Relaxed structures: P63/mmc WSe2(0001) on Imma MgB7(011)

8 cells of WSe2(0001) on 2 of MgB7(011), with [1-100] along [100]; the film is strained by +4.2% and −0.1% in the plane and −0.6% along its normal. The learned potential PET-MAD placed the film on the substrate, for up to three pairs of terminations. DFT then relaxed up to 6 Å on each side of the interface, with the rest of the substrate held and the rest of the film rigid, and the same atoms of each slab alone.

The strained slab of P63/mmc WSe2(0001) alone (64 Se and 32 W atoms), relaxed in r2SCAN+rVV10:
96
Lattice="5.9545 0 0 0 13.1902 0 0 0 38.4" pbc="T T F"
Se 4.394 1.503 7.718
Se 1.417 3.151 7.718
Se 4.394 4.8 7.718
Se 1.418 6.448 7.718
Se 4.395 8.097 7.718
Se 1.417 9.747 7.718
Se 4.395 11.396 7.718
Se 1.417 13.045 7.718
W 0.411 1.503 9.359
W 3.388 3.151 9.36
W 0.411 4.8 9.359
W 3.389 6.449 9.36
W 0.411 8.097 9.359
W 3.389 9.746 9.359
W 0.411 11.395 9.359
W 3.388 13.044 9.36
Se 4.394 1.503 11.002
Se 1.417 3.151 11.002
Se 4.394 4.799 11.001
Se 1.417 6.448 11.001
Se 4.395 8.098 11.001
Se 1.417 9.747 11.001
Se 4.394 11.395 11.001
Se 1.417 13.044 11.001
Se 0.335 1.494 14.303
Se 3.312 3.143 14.303
Se 0.335 4.792 14.303
Se 3.312 6.441 14.303
Se 0.335 8.089 14.303
Se 3.312 9.738 14.303
Se 0.335 11.387 14.303
Se 3.312 13.036 14.303
W 4.318 1.495 15.947
W 1.341 3.144 15.947
W 4.318 4.793 15.947
W 1.341 6.442 15.947
W 4.318 8.09 15.947
W 1.341 9.739 15.947
W 4.318 11.388 15.947
W 1.341 13.037 15.947
Se 0.335 1.495 17.591
Se 3.312 3.144 17.591
Se 0.335 4.793 17.591
Se 3.312 6.442 17.591
Se 0.335 8.091 17.591
Se 3.312 9.739 17.591
Se 0.335 11.388 17.591
Se 3.312 13.037 17.591
Se 4.322 1.498 20.808
Se 1.345 3.147 20.808
Se 4.322 4.796 20.808
Se 1.345 6.444 20.808
Se 4.322 8.093 20.808
Se 1.345 9.742 20.808
Se 4.322 11.391 20.808
Se 1.345 13.04 20.808
W 0.339 1.497 22.451
W 3.316 3.146 22.451
W 0.339 4.795 22.451
W 3.316 6.444 22.451
W 0.339 8.092 22.451
W 3.316 9.741 22.451
W 0.339 11.39 22.451
W 3.316 13.039 22.451
Se 4.322 1.497 24.095
Se 1.344 3.146 24.095
Se 4.322 4.795 24.095
Se 1.344 6.444 24.095
Se 4.322 8.092 24.095
Se 1.344 9.741 24.095
Se 4.322 11.39 24.095
Se 1.344 13.039 24.095
Se 0.301 1.493 27.434
Se 3.278 3.142 27.434
Se 0.301 4.791 27.434
Se 3.278 6.439 27.434
Se 0.301 8.088 27.434
Se 3.278 9.737 27.434
Se 0.301 11.386 27.434
Se 3.278 13.034 27.434
W 4.284 1.494 29.071
W 1.307 3.143 29.071
W 4.284 4.792 29.071
W 1.307 6.441 29.071
W 4.284 8.089 29.071
W 1.307 9.738 29.071
W 4.284 11.387 29.071
W 1.307 13.036 29.071
Se 0.304 1.494 30.711
Se 3.281 3.143 30.711
Se 0.304 4.792 30.711
Se 3.281 6.441 30.711
Se 0.304 8.09 30.711
Se 3.281 9.738 30.711
Se 0.304 11.387 30.711
Se 3.281 13.036 30.711
